Relaxed point defects in ScY2Ga3O9 (P63cm)

Each is one defect in a periodic cell, named by the atoms that it adds and removes. Nearby atoms may have rearranged, and its site needn't be the most stable one. Unless it was free, the lattice is the bulk crystal's, which may come from another functional.

Y in place of one O atom (Ga18O53Sc6Y13, charge -3), loosely relaxed in r2SCAN:
90
Lattice="8.9238 5.1522 0 0 10.3043 0 0 0 11.5392" pbc="T T T"
Y 0.061 3.386 0.268
Y 5.896 6.817 0.335
Y 0.086 6.944 0.45
Y 5.94 13.706 0.426
Y 3.057 11.911 0.482
Y 3.003 8.533 0.661
O 2.198 3.586 0.874
O 8.002 6.582 0.882
O 4.699 5.112 1.135
O 7.984 14.006 1.103
O 5.203 8.759 1.19
O 7.802 10.231 1.194
O 5.203 11.726 1.231
O 2.17 6.514 1.26
O 1.69 10.319 1.288
Ga 2.069 3.414 2.774
O 5.814 6.77 2.835
Ga 7.865 6.766 2.756
O 0.839 8.087 2.8
Ga 7.676 11.23 2.85
O 3.211 1.909 2.873
O 5.84 3.536 2.926
O 3.303 8.856 2.957
Ga 4.862 5.157 3.115
Ga 5.128 8.624 3.113
Ga 1.634 9.791 3.093
Ga 5.05 12.041 3.134
Ga 7.873 13.672 3.094
Ga 1.469 6.289 3.154
O 3.038 4.992 3.476
O 8.569 5.161 3.457
O 6.106 10.267 3.503
Y 8.697 8.919 3.976
O 1.9 10.305 4.894
O 1.907 6.808 5.028
O 5.049 8.508 5.045
O 4.962 12.054 5.032
O 5.034 5.175 5.072
O 7.882 13.639 5.086
O 1.645 3.439 5.234
O 7.997 7.154 5.296
O 7.981 10.24 5.462
Sc 2.947 5.115 5.738
Sc 8.844 5.195 5.706
Sc 5.949 10.305 5.828
Y 2.908 1.707 6.006
Y 2.966 8.558 6
Y 5.93 3.43 6.174
Y 5.961 6.869 6.21
Y 8.92 12.048 6.278
Y 0.007 3.409 6.797
O 3.796 3.569 6.977
O 7.175 5.146 7.015
O 3.819 6.681 6.99
O 0.931 8.824 6.982
O 4.118 10.289 6.952
O 0.939 1.42 7.113
O 6.778 11.84 7.081
O 1.268 5.207 7.17
O 6.739 8.781 7.187
O 5.932 3.428 8.627
O 2.987 8.58 8.634
O 5.904 6.825 8.727
O 3.026 11.964 8.687
O 8.922 12.091 8.705
Ga 3.966 3.395 8.865
Ga 6.945 5.102 8.871
Ga 3.926 6.857 8.875
Ga 1.036 8.611 8.879
Ga 3.967 10.269 8.887
Ga 6.904 12.02 8.93
Ga 1.089 1.554 8.961
O 0.046 3.38 8.989
Ga 1.082 5.254 8.984
Ga 6.796 8.59 8.991
O 3.046 5.124 9.22
O 5.887 10.333 9.232
O 8.915 15.379 9.208
O 4.106 3.228 10.702
O 6.782 5.071 10.69
O 1.151 1.647 10.785
O 0.909 5.25 10.781
O 3.964 7.01 10.75
O 1.145 8.477 10.78
O 6.958 8.519 10.785
O 3.872 10.199 10.806
O 7.048 12.066 10.775
Sc 0.002 10.229 11.449
Sc 3.028 5.146 11.463
Sc 5.974 10.269 11.519

Y in place of one O atom (Ga18O53Sc6Y13, charge +2, atomic moments summing to 0.7 μB), loosely relaxed in r2SCAN:
90
Lattice="8.9238 5.1522 0 0 10.3043 0 0 0 11.5392" pbc="T T T"
Y 0 3.434 0.427
Y 0.003 6.817 0.44
Y 5.911 6.859 0.435
Y 2.971 1.726 0.452
Y 5.902 3.419 0.451
Y 2.973 8.542 0.454
O 2.085 3.665 1.155
O 4.694 5.147 1.18
O 2.09 6.607 1.153
O 5.102 8.815 1.19
O 7.672 10.271 1.213
O 5.071 11.792 1.192
O 1.729 10.279 1.549
O 8.053 6.59 1.572
O 8.068 13.96 1.576
O 2.975 1.956 2.871
O 0.135 3.54 2.883
O 5.715 3.456 2.93
O 0.137 6.703 2.928
O 5.68 6.865 2.912
O 2.994 8.293 2.899
Y 0.092 10.311 3.022
Ga 2.02 3.524 3.119
Ga 4.851 5.145 3.108
Ga 2.018 6.736 3.101
Ga 4.887 8.681 3.098
Ga 8.004 10.257 3.136
Ga 4.862 11.976 3.134
Ga 7.442 7.602 3.189
Ga 2.995 10.281 3.218
Ga 7.488 13.013 3.192
O 2.968 5.128 3.427
O 6.594 11.403 3.542
O 8.042 6.64 4.699
O 1.765 10.287 4.699
O 8.067 13.949 4.701
O 4.996 5.162 5.029
O 1.966 6.878 5.041
O 5.025 8.614 5.016
O 1.942 3.385 5.053
O 8.05 10.164 5.08
O 4.806 12.073 5.099
Sc 2.968 5.138 5.757
Sc 5.981 10.364 5.808
Y 2.99 8.546 6.146
Sc 8.913 15.413 6.082
Y 2.949 1.744 6.223
Y 0.04 3.415 6.24
Y 5.878 3.441 6.156
Y 0.045 6.805 6.156
Y 5.925 6.858 6.175
O 0.863 1.476 7.039
O 3.851 3.625 7.031
O 1.21 5.14 7.032
O 7.132 5.132 7.007
O 3.875 6.702 6.998
O 0.901 8.729 6.999
O 6.841 8.74 7.027
O 4.147 10.282 7.015
O 6.865 11.882 6.972
O 2.931 1.724 8.713
O 0.035 3.387 8.715
O 5.95 3.448 8.699
O 5.952 6.814 8.705
O 0.012 6.878 8.695
O 2.932 8.56 8.701
Ga 0.983 1.685 8.95
Ga 3.946 3.456 8.915
Ga 1.02 5.142 8.91
Ga 6.932 5.133 8.932
Ga 3.95 6.841 8.902
Ga 0.989 8.563 8.929
Ga 6.931 8.585 8.911
Ga 3.969 10.291 8.91
Ga 6.939 12.019 8.905
O 2.974 5.155 9.199
O 5.955 10.32 9.19
O 8.912 15.419 9.157
O 4.013 3.331 10.777
O 0.861 5.135 10.764
O 6.936 5.132 10.849
O 4.019 6.96 10.774
O 6.995 8.458 10.773
O 0.981 8.564 10.848
O 3.823 10.285 10.779
O 7.009 12.141 10.787
O 0.97 1.675 10.854
Sc 8.912 15.42 11.43
Sc 2.961 5.141 11.498
Sc 5.94 10.309 11.509

Y in place of one O atom (Ga18O53Sc6Y13, charge +4, atomic moments summing to 0.8 μB), loosely relaxed in r2SCAN:
90
Lattice="8.9238 5.1522 0 0 10.3043 0 0 0 11.5392" pbc="T T T"
Y 5.95 13.738 0.288
Y 0.055 6.861 0.495
Y 5.944 6.898 0.455
Y 2.987 8.583 0.451
Y 2.953 11.999 0.466
O 4.697 5.101 1.177
O 5.137 11.833 1.19
O 7.993 13.994 1.207
O 2.202 6.619 1.254
O 5.085 8.816 1.26
O 1.699 10.289 1.284
O 1.669 3.454 1.599
O 8.088 7.133 1.591
O 8.022 10.099 1.587
O 5.899 3.508 2.894
O 5.776 6.782 2.892
O 0.206 7.104 2.883
O 2.986 8.585 2.934
O 3.167 11.896 2.895
Ga 4.91 5.117 3.117
Ga 2.085 6.866 3.134
Ga 4.918 8.615 3.145
Y 8.851 8.706 3.149
Ga 1.944 10.24 3.135
Ga 7.538 11.109 3.146
Ga 5.09 11.994 3.116
Ga 7.884 13.709 3.124
Ga 2.655 3.342 3.164
Ga 7.555 6.293 3.155
O 3.063 5.115 3.481
O 5.822 10.257 3.51
O 8.843 15.342 3.481
O 1.674 3.239 4.728
O 7.894 7.24 4.714
O 8.199 10.219 4.715
O 5.098 5.156 5.036
O 2.006 6.89 5.011
O 4.913 8.484 5.028
O 2.019 10.297 4.987
O 4.894 12.148 5.017
O 7.86 13.619 5.04
Sc 3.054 5.219 5.812
Sc 0.024 10.192 5.805
Sc 5.858 10.305 5.776
Y 2.952 1.705 6.167
Y 0.02 6.84 6.153
Y 5.961 6.882 6.184
Y 2.981 8.573 6.175
Y 5.951 13.729 6.239
Y 0 3.435 6.344
O 0.823 1.51 6.988
O 3.795 3.625 6.989
O 1.254 5.103 6.99
O 7.211 5.185 6.992
O 3.882 6.672 6.997
O 0.878 8.751 6.974
O 6.851 8.831 6.99
O 4.175 10.318 6.971
O 6.851 11.762 6.989
O 0.032 6.857 8.654
O 5.963 6.895 8.665
O 2.977 8.591 8.679
O 2.952 12.001 8.659
O 0.006 3.434 8.849
O 5.95 13.738 8.781
Ga 0.999 1.615 8.879
Ga 3.912 3.456 8.894
Ga 1.077 5.208 8.88
Ga 6.996 5.18 8.894
Ga 3.986 6.879 8.886
Ga 0.998 8.566 8.886
Ga 6.858 8.633 8.88
Ga 3.96 10.309 8.885
Ga 6.953 11.957 8.895
O 3.02 5.199 9.172
O 0.03 10.238 9.173
O 5.888 10.313 9.179
O 1.047 1.667 10.778
O 3.861 3.361 10.798
O 1.004 5.229 10.777
O 6.945 5.267 10.799
O 4.048 6.972 10.773
O 1.044 8.48 10.795
O 6.883 8.557 10.774
O 3.855 10.321 10.793
O 7.064 11.966 10.802
Sc 3.055 5.259 11.447
Y 0.006 3.439 11.468
Sc 0.052 10.185 11.464
Sc 5.844 10.312 11.476

Y in place of one O atom (Ga18O53Sc6Y13, charge -2, atomic moments summing to 0.8 μB), loosely relaxed in r2SCAN:
90
Lattice="8.9238 5.1522 0 0 10.3043 0 0 0 11.5392" pbc="T T T"
Sc 3.013 5.145 0.002
Y 5.958 3.467 0.353
Y 0.109 6.939 0.547
Y 5.982 6.868 0.523
Y 3.021 8.527 0.562
Y 2.986 11.98 0.596
O 2.005 3.628 1.032
O 8.147 6.755 1.06
O 7.972 14.056 1.148
O 4.737 5.14 1.164
O 2.181 6.536 1.232
O 5.174 8.833 1.186
O 7.747 10.071 1.243
O 1.685 10.289 1.367
O 5.242 11.764 1.367
Ga 6.981 11.414 2.41
O 0.722 7.915 2.82
O 3.062 2.025 2.886
O 5.85 3.641 2.939
Ga 8.806 6.75 2.878
O 5.842 6.925 2.889
O 3.209 8.622 2.864
Ga 1.88 3.513 3.08
Ga 4.921 5.296 3.142
Ga 4.979 8.595 3.149
Ga 1.655 9.559 3.149
Ga 7.843 13.649 3.115
Ga 1.462 6.154 3.175
Ga 4.816 12.374 3.246
Y 8.068 9.18 3.425
O 3.117 5.022 3.485
O 8.722 5.051 3.516
O 5.985 10.204 3.499
O 1.993 10.211 4.918
O 1.934 6.796 5.041
O 1.889 3.38 5.148
O 5.085 5.151 5.093
O 7.988 7.109 5.094
O 4.976 8.52 5.082
O 4.963 12.086 5.056
O 7.849 13.583 5.06
O 8.015 10.175 5.281
Sc 3.01 5.107 5.742
Sc 8.888 5.134 5.726
Sc 5.962 10.286 5.821
Y 6.004 6.863 6.145
Y 2.971 8.507 6.137
Y 2.951 11.969 6.106
Y 8.922 11.982 6.216
Y 5.962 13.741 6.266
Y 0.063 3.384 6.49
O 3.853 3.563 7.04
O 7.218 5.14 7.023
O 3.866 6.648 7.034
O 0.89 8.777 6.999
O 4.172 10.261 6.996
O 0.922 1.398 7.052
O 1.277 5.16 7.113
O 6.817 8.774 7.106
O 6.794 11.804 7.082
O 5.953 6.818 8.667
O 2.973 8.57 8.691
O 3.012 11.965 8.654
O 8.92 12.059 8.683
O 5.976 13.737 8.753
Ga 1.075 1.552 8.904
O 0.063 3.356 8.912
Ga 3.961 3.397 8.918
Ga 6.98 5.147 8.899
Ga 1.106 5.238 8.923
Ga 3.983 6.827 8.913
Ga 1.003 8.584 8.904
Ga 6.837 8.559 8.906
Ga 3.961 10.275 8.906
Ga 6.942 11.991 8.948
O 0.009 10.236 9.22
O 5.9 10.305 9.213
O 3.049 5.114 9.254
O 0.912 5.312 10.736
O 6.906 8.489 10.727
O 1.192 1.629 10.756
O 4.029 3.225 10.78
O 6.86 5.192 10.753
O 4.054 6.982 10.779
O 1.088 8.485 10.813
O 3.871 10.294 10.823
O 7.037 12.019 10.825
Sc 5.914 10.23 11.427
Y 0.083 3.406 11.472
Sc 0.013 10.263 11.503

Sc in place of one O atom (Ga18O53Sc7Y12, charge +1), loosely relaxed in r2SCAN:
90
Lattice="8.9238 5.1522 0 0 10.3043 0 0 0 11.5392" pbc="T T T"
Sc 2.972 5.148 0.021
Y 5.96 6.883 0.413
Y 2.981 8.603 0.414
Y 8.92 8.595 0.429
Y 2.984 12.021 0.43
Y 8.918 11.983 0.415
Y 5.919 13.714 0.416
O 8.122 6.58 0.893
O 1.638 10.323 0.894
O 5.082 8.8 1.191
O 7.685 10.291 1.22
O 5.07 11.799 1.22
O 2.089 3.616 1.277
O 4.765 5.147 1.261
O 2.076 6.7 1.261
O 8.005 13.863 1.469
Sc 0.023 0.04 1.999
O 5.892 6.941 2.929
O 3.069 8.57 2.93
O 8.869 8.554 2.95
O 8.894 11.869 2.976
O 2.972 11.954 2.95
O 5.834 13.635 2.977
Ga 4.911 5.189 3.147
Ga 2.04 6.847 3.147
Ga 4.976 8.614 3.135
Ga 7.88 10.195 3.129
Ga 4.888 11.92 3.128
Ga 1.977 3.423 3.159
Ga 7.673 13.287 3.264
O 2.971 5.145 3.43
O 5.939 10.286 3.423
Ga 7.819 6.84 3.469
Ga 2.014 10.184 3.469
O 1.953 3.382 5.027
O 5.054 5.194 5.011
O 1.972 6.973 5.012
O 7.977 10.308 5.029
O 4.938 12.061 5.028
O 7.958 13.782 4.979
O 4.931 8.538 5.061
O 7.874 6.986 5.292
O 2.114 10.311 5.291
Sc 2.986 5.17 5.74
Sc 5.949 10.304 5.78
Sc 0.034 0.059 5.938
Y 3.039 1.76 6.243
Y 5.936 3.448 6.182
Y 0.006 3.512 6.244
Y 0.019 6.864 6.183
Y 5.918 6.901 6.292
Y 3.018 8.575 6.291
O 0.931 1.611 6.999
O 3.876 3.704 7.01
O 7.151 5.12 7.018
O 1.272 5.209 7.01
O 0.86 8.753 7.018
O 6.848 11.861 6.999
O 3.832 6.637 7.061
O 6.807 8.832 7.063
O 4.246 10.31 7.063
O 3.042 1.768 8.675
O 0.011 3.518 8.675
O 5.94 6.868 8.734
O 2.979 8.578 8.734
O 8.922 11.991 8.688
O 5.923 13.722 8.687
Ga 1.063 1.841 8.815
Ga 3.966 3.491 8.908
Ga 6.895 5.133 8.859
Ga 1.041 5.18 8.908
Ga 3.944 6.831 8.938
Ga 0.998 8.538 8.859
Ga 6.933 8.655 8.915
Ga 4.03 10.331 8.915
Ga 6.933 12.009 8.895
O 0.041 0.069 8.964
O 2.973 5.149 9.241
O 5.974 10.347 9.231
O 1.102 1.907 10.645
O 6.898 5.063 10.714
O 0.937 8.506 10.714
O 4.003 3.388 10.806
O 0.932 5.161 10.806
O 3.994 6.917 10.816
O 6.987 8.531 10.769
O 3.896 10.315 10.769
O 7.002 12.126 10.787
Sc 0.07 0.121 10.954
Sc 5.95 10.303 11.514

Sc in place of one O atom (Ga18O53Sc7Y12, charge +3), loosely relaxed in r2SCAN:
90
Lattice="8.9238 5.1522 0 0 10.3043 0 0 0 11.5392" pbc="T T T"
Y 5.955 3.441 0.319
Y 0.041 6.836 0.46
Y 5.954 6.918 0.493
Y 2.962 8.577 0.465
Y 2.934 11.971 0.561
O 8.052 13.969 1.144
O 4.715 5.12 1.159
O 2.126 6.638 1.241
O 1.625 10.207 1.231
O 5.171 11.844 1.197
O 5.087 8.86 1.288
O 8.106 7.185 1.647
O 8.175 9.983 1.638
O 1.661 3.374 1.692
O 5.712 6.754 2.906
O 0.014 7.059 2.89
O 2.954 8.554 2.929
O 3.097 11.552 2.877
O 6.12 13.786 2.881
Ga 2.937 3.345 3.148
Sc 0.197 3.412 3.145
Ga 4.811 4.988 3.11
Ga 4.916 8.678 3.139
Ga 1.903 10.184 3.14
Ga 4.922 12.163 3.133
Ga 7.958 13.801 3.113
Ga 7.499 6.369 3.174
Ga 2.008 6.887 3.155
Ga 7.654 10.859 3.158
O 8.839 5.11 3.485
O 5.906 10.473 3.491
O 2.951 5.348 3.554
O 1.679 3.157 4.615
O 7.911 7.299 4.696
O 8.383 10.097 4.658
O 5.101 5.153 5.024
O 4.92 8.585 4.99
O 1.97 10.246 5.038
O 1.904 7.008 5.063
O 4.911 12.136 5.077
O 7.884 13.613 5.052
Sc 3.039 5.273 5.765
Sc 0.022 10.185 5.821
Sc 5.819 10.357 5.805
Y 2.926 1.722 6.112
Y 5.96 6.914 6.14
Y 5.939 3.447 6.235
Y 0.012 6.843 6.186
Y 2.954 8.601 6.196
Y 0.012 3.434 6.295
O 0.815 1.515 6.989
O 3.773 3.647 6.975
O 1.265 5.096 6.982
O 7.188 5.22 6.988
O 3.898 6.701 6.969
O 0.852 8.746 7.018
O 6.86 8.85 6.982
O 4.15 10.345 6.978
O 6.84 11.772 6.996
O 2.94 1.715 8.645
O 0.02 6.822 8.664
O 5.962 6.918 8.651
O 2.982 8.595 8.676
O 0.002 3.434 8.844
O 5.944 3.442 8.772
Ga 0.995 1.633 8.884
Ga 3.901 3.459 8.895
Ga 1.083 5.182 8.876
Ga 6.988 5.198 8.895
Ga 4.002 6.897 8.879
Ga 0.99 8.549 8.89
Ga 6.867 8.646 8.88
Ga 3.927 10.333 8.89
Ga 6.938 11.958 8.894
O 3.034 5.222 9.169
O 0.022 10.242 9.169
O 5.862 10.317 9.169
O 1.061 1.668 10.784
O 3.844 3.357 10.811
O 1.016 5.192 10.773
O 6.929 5.294 10.798
O 4.061 6.987 10.781
O 1.054 8.434 10.759
O 6.885 8.581 10.784
O 3.83 10.325 10.799
O 7.046 11.956 10.794
Sc 3.065 5.273 11.446
Sc 0.064 10.158 11.425
Y 0.016 3.418 11.525
Sc 5.8 10.33 11.454

Sc in place of one O atom (Ga18O53Sc7Y12, charge +5), loosely relaxed in r2SCAN:
90
Lattice="8.9238 5.1522 0 0 10.3043 0 0 0 11.5392" pbc="T T T"
Y 5.951 13.738 0.259
Y 0.04 6.851 0.476
Y 5.946 6.912 0.476
Y 2.976 8.586 0.497
Y 2.94 11.998 0.475
O 4.698 5.063 1.209
O 5.168 11.84 1.209
O 7.986 14.01 1.208
O 2.155 6.61 1.306
O 5.098 8.864 1.307
O 1.676 10.286 1.306
O 1.613 3.406 1.656
O 8.094 7.202 1.653
O 8.143 9.997 1.653
O 5.95 3.435 2.932
O 5.732 6.777 2.885
O 0.029 7.102 2.883
O 3.165 11.877 2.882
O 2.975 8.584 2.95
Sc 0.003 3.434 3.14
Ga 4.913 5.083 3.129
Ga 5.042 12.017 3.129
Ga 7.896 13.811 3.127
Ga 2.63 3.324 3.181
Ga 7.517 6.363 3.18
Ga 2.045 6.851 3.154
Ga 4.943 8.649 3.153
Ga 1.939 10.26 3.153
Ga 7.704 10.916 3.179
O 3.065 5.073 3.532
O 8.813 5.11 3.53
O 5.973 10.421 3.533
O 8.435 10.118 4.649
O 1.577 3.095 4.655
O 7.844 7.39 4.655
O 5.134 5.174 5.032
O 1.986 6.9 5.002
O 4.93 8.575 5.001
O 2.008 10.287 5.002
O 4.849 12.164 5.03
O 7.864 13.575 5.029
Sc 3.083 5.247 5.839
Sc 0.028 10.162 5.839
Sc 5.813 10.349 5.84
Y 2.919 1.716 6.18
Y 0.026 6.82 6.177
Y 5.977 6.919 6.177
Y 2.977 8.588 6.171
Y 5.951 13.738 6.236
Y 8.923 8.587 6.316
O 0.795 1.498 6.994
O 3.795 3.638 6.988
O 1.28 5.091 6.994
O 7.202 5.2 6.986
O 3.903 6.704 6.987
O 0.881 8.723 6.987
O 6.85 8.866 6.994
O 4.142 10.333 6.988
O 6.851 11.77 6.986
O 2.932 1.713 8.666
O 0.029 6.835 8.666
O 5.968 6.911 8.665
O 2.976 8.588 8.687
O 5.95 3.435 8.798
Ga 0.978 1.618 8.89
O 0.001 3.436 8.863
Ga 3.907 3.464 8.899
Ga 1.086 5.189 8.89
Ga 6.996 5.19 8.899
Ga 4.003 6.898 8.903
Ga 0.999 8.543 8.904
Ga 6.863 8.65 8.89
Ga 3.925 10.321 8.904
Ga 6.947 11.956 8.898
O 3.038 5.22 9.177
O 0.028 10.218 9.178
O 5.862 10.326 9.178
O 1.038 1.658 10.792
O 3.844 3.368 10.809
O 1.02 5.219 10.792
O 6.943 5.293 10.809
O 4.047 6.982 10.811
O 1.051 8.461 10.813
O 6.868 8.576 10.792
O 3.83 10.317 10.813
O 7.063 11.948 10.809
Y 0.001 3.433 11.505
Sc 3.057 5.264 11.459
Sc 0.056 10.177 11.459
Sc 5.813 10.319 11.459

Sc in place of one O atom (Ga18O53Sc7Y12, charge -1), loosely relaxed in r2SCAN:
90
Lattice="8.9238 5.1522 0 0 10.3043 0 0 0 11.5392" pbc="T T T"
Y 8.895 11.992 0.418
Y 5.944 13.698 0.417
Y 5.899 6.824 0.539
Y 2.959 8.521 0.537
Y 8.919 8.584 0.455
Y 2.985 12.018 0.455
O 2.107 3.646 1.11
O 8.035 13.908 1.107
O 4.667 5.033 1.17
O 2.03 6.555 1.168
O 5.088 8.814 1.187
O 7.679 10.298 1.196
O 5.091 11.796 1.194
O 8.099 6.647 1.549
O 1.707 10.354 1.559
O 3.065 2.03 2.883
O 0.236 3.637 2.888
O 5.623 6.719 2.891
O 2.99 8.237 2.888
O 8.916 12.022 2.932
O 5.963 13.737 2.93
Sc 0.48 0.849 3.023
Ga 2.082 3.593 3.089
Ga 4.896 5.052 3.123
Ga 1.927 6.765 3.123
Ga 5.091 8.853 3.123
Ga 7.95 10.347 3.143
Ga 5.004 12.066 3.143
Ga 7.274 7.736 3.242
Ga 3.05 10.183 3.241
Ga 8.036 13.914 3.184
O 2.988 5.175 3.44
O 6.143 10.638 3.532
O 8.103 6.723 4.698
O 1.756 10.406 4.686
O 1.954 3.376 5.048
O 4.99 5.072 5.062
O 1.904 6.857 5.063
O 4.943 8.557 5.057
O 8.072 10.259 5.092
O 4.856 12.117 5.093
O 7.859 13.609 5.175
Sc 5.96 10.319 5.74
Sc 2.955 5.112 5.76
Sc 8.856 15.336 5.899
Y 5.901 6.833 6.139
Y 2.977 8.519 6.148
Y 2.934 1.711 6.194
Y 0.019 3.394 6.194
Y 8.914 11.971 6.233
Y 5.913 13.701 6.236
O 0.833 1.44 7.015
O 7.138 5.192 7.019
O 3.856 6.669 6.997
O 6.839 8.701 6.994
O 0.933 8.778 7.017
O 4.119 10.272 6.994
O 3.795 3.594 7.052
O 1.219 5.082 7.052
O 6.792 11.755 7.055
O 5.954 3.445 8.699
O 5.91 6.833 8.684
O 0.012 6.878 8.698
O 2.967 8.531 8.681
O 8.915 8.514 8.701
O 2.918 11.976 8.7
Ga 0.951 1.643 8.927
Ga 3.924 3.429 8.904
Ga 1.011 5.11 8.903
Ga 6.931 5.153 8.919
Ga 3.953 6.837 8.927
Ga 6.911 8.545 8.907
Ga 0.999 8.578 8.919
Ga 3.949 10.256 8.908
Ga 6.907 11.957 8.903
O 2.983 5.161 9.21
O 5.906 10.226 9.199
O 8.888 15.394 9.188
O 4.001 3.293 10.738
O 0.855 5.108 10.738
O 6.962 12.05 10.738
O 0.98 1.69 10.832
O 6.875 5.206 10.809
O 4.014 6.953 10.819
O 6.985 8.423 10.792
O 1.074 8.559 10.809
O 3.804 10.259 10.792
Sc 2.958 5.12 11.49
Sc 5.93 10.266 11.513
Sc 8.879 15.38 11.48

Sc in place of one O atom (Ga18O53Sc7Y12, charge -3), loosely relaxed in r2SCAN:
90
Lattice="8.9238 5.1522 0 0 10.3043 0 0 0 11.5392" pbc="T T T"
Sc 2.954 5.15 0.007
Sc 0.036 10.32 0.004
Y 5.968 6.858 0.348
Y 5.978 3.485 0.382
Y 0.043 6.902 0.442
Y 0 3.469 0.52
Y 2.998 8.604 0.515
Y 3.046 12.041 0.571
O 5.246 11.825 1.047
O 7.691 10.39 1.14
O 4.682 5.211 1.168
O 2.139 6.662 1.198
O 8.031 6.678 1.221
O 5.163 8.75 1.152
O 8.064 13.939 1.207
O 2.089 3.666 1.277
O 1.728 10.311 1.275
O 5.928 3.698 2.846
O 5.984 6.748 2.93
O 0.207 6.945 2.933
O 3.217 8.393 2.924
O 8.625 8.83 2.946
O 3.599 12.131 2.866
Ga 5.601 12.083 2.976
Ga 1.784 3.085 3.149
Ga 4.819 5.155 3.106
Ga 7.952 6.965 3.135
Ga 5.102 8.335 3.06
Ga 7.72 10.591 3.127
Ga 1.326 10.868 3.149
Ga 7.846 13.616 3.132
Ga 2.085 6.824 3.155
O 8.447 5.093 3.499
O 2.954 5.156 3.468
O 5.791 9.993 3.472
Sc 3.644 10.341 3.915
O 5.004 5.139 5.038
O 1.954 3.353 5.061
O 1.972 6.94 5.092
O 7.84 7.001 5.05
O 4.79 8.502 5.117
O 7.945 10.354 5.086
O 4.848 11.885 5.119
O 7.854 13.591 5.078
Sc 2.959 5.13 5.714
Sc 8.785 5.126 5.722
Sc 5.97 10.255 5.834
Y 5.908 6.848 6.207
Y 0.001 6.866 6.208
Y 8.91 8.597 6.17
Y 5.895 13.671 6.157
Y 2.918 1.728 6.374
Y 2.937 8.518 6.391
O 0.825 1.472 7.005
O 3.849 3.637 7.038
O 1.231 5.136 7.021
O 7.127 5.112 6.989
O 6.813 8.756 7.045
O 0.848 8.85 7
O 3.856 6.595 7.071
O 4.173 10.275 7.127
O 6.811 11.81 7.052
O 2.943 1.734 8.73
O 0.014 3.426 8.665
O 5.929 3.445 8.697
O 5.96 6.849 8.711
O 0.04 6.887 8.664
O 2.945 8.55 8.736
Ga 0.955 1.702 8.939
Ga 3.946 3.461 8.932
Ga 1.026 5.143 8.904
Ga 6.968 5.135 8.878
Ga 3.947 6.81 8.932
Ga 0.964 8.622 8.918
Ga 6.95 8.598 8.912
Ga 6.944 12.01 8.899
Ga 3.991 10.293 8.983
O 2.97 5.13 9.226
O 8.914 5.16 9.195
O 5.976 10.299 9.233
O 6.888 5.156 10.749
O 7.071 12.165 10.719
O 1.046 1.8 10.817
O 3.997 3.356 10.802
O 0.897 5.148 10.77
O 3.996 6.961 10.772
O 7.057 8.487 10.756
O 1.067 8.557 10.792
O 3.867 10.309 10.826
Sc 6.017 10.322 11.476

Sc in place of one O atom (Ga18O53Sc7Y12, charge +2, atomic moments summing to 0.8 μB), loosely relaxed in r2SCAN:
90
Lattice="8.9238 5.1522 0 0 10.3043 0 0 0 11.5392" pbc="T T T"
Sc 2.974 5.151 0.02
Y 5.954 6.879 0.405
Y 2.98 8.596 0.405
Y 8.921 8.596 0.417
Y 2.984 12.023 0.417
Y 8.917 11.973 0.4
Y 5.911 13.708 0.4
O 8.115 6.572 1.003
O 1.632 10.313 0.998
O 5.07 8.781 1.207
O 7.682 10.286 1.217
O 5.067 11.795 1.217
O 2.087 3.614 1.283
O 4.773 5.154 1.27
O 2.078 6.71 1.27
O 7.977 13.815 1.476
Sc 8.913 15.434 2.011
O 5.978 6.94 2.927
O 3.022 8.646 2.928
O 8.869 8.575 2.94
O 2.991 11.966 2.941
O 8.9 11.859 2.978
O 5.821 13.635 2.978
Ga 4.921 5.187 3.148
Ga 2.033 6.856 3.148
Ga 4.973 8.615 3.129
Ga 7.87 10.208 3.127
Ga 4.905 11.919 3.127
Ga 1.995 3.453 3.157
Ga 7.638 13.227 3.266
O 2.98 5.161 3.429
Ga 7.884 6.967 3.43
Ga 2.086 10.31 3.435
O 5.939 10.287 3.42
O 7.969 13.803 4.946
O 1.951 3.378 5.014
O 5.058 5.192 5.004
O 1.969 6.975 5.004
O 4.925 8.528 5.036
O 7.974 10.301 5.026
O 4.934 12.056 5.027
O 7.894 6.961 5.247
O 2.086 10.316 5.253
Sc 2.987 5.173 5.743
Sc 5.948 10.302 5.783
Sc 0.032 0.052 5.953
Y 5.935 3.448 6.182
Y 0.008 3.507 6.25
Y 0.02 6.863 6.182
Y 3.034 1.76 6.251
Y 5.923 6.893 6.273
Y 3.011 8.574 6.273
O 0.926 1.604 7.005
O 3.876 3.699 7.006
O 7.15 5.123 7.016
O 1.267 5.205 7.006
O 3.838 6.644 7.048
O 0.863 8.752 7.016
O 6.848 11.861 6.997
O 6.811 8.817 7.054
O 4.233 10.306 7.055
O 3.034 1.767 8.687
O 5.924 3.423 8.7
O 0.014 3.51 8.687
O 0.003 6.84 8.7
O 5.939 6.863 8.734
O 2.976 8.573 8.734
Ga 1.059 1.834 8.825
Ga 3.963 3.493 8.906
Ga 6.893 5.135 8.862
Ga 1.044 5.178 8.906
Ga 3.944 6.83 8.929
Ga 1.002 8.535 8.862
Ga 6.929 8.644 8.913
Ga 4.023 10.322 8.913
Ga 6.93 12.002 8.893
O 0.036 0.061 8.975
O 2.974 5.151 9.235
O 5.966 10.333 9.229
O 1.082 1.875 10.669
O 6.915 5.08 10.73
O 0.942 8.527 10.729
O 3.991 3.392 10.809
O 0.942 5.152 10.809
O 3.992 6.913 10.814
O 6.99 8.517 10.774
O 3.882 10.311 10.774
O 6.994 12.113 10.784
Sc 0.062 0.107 10.963
Sc 5.947 10.3 11.513
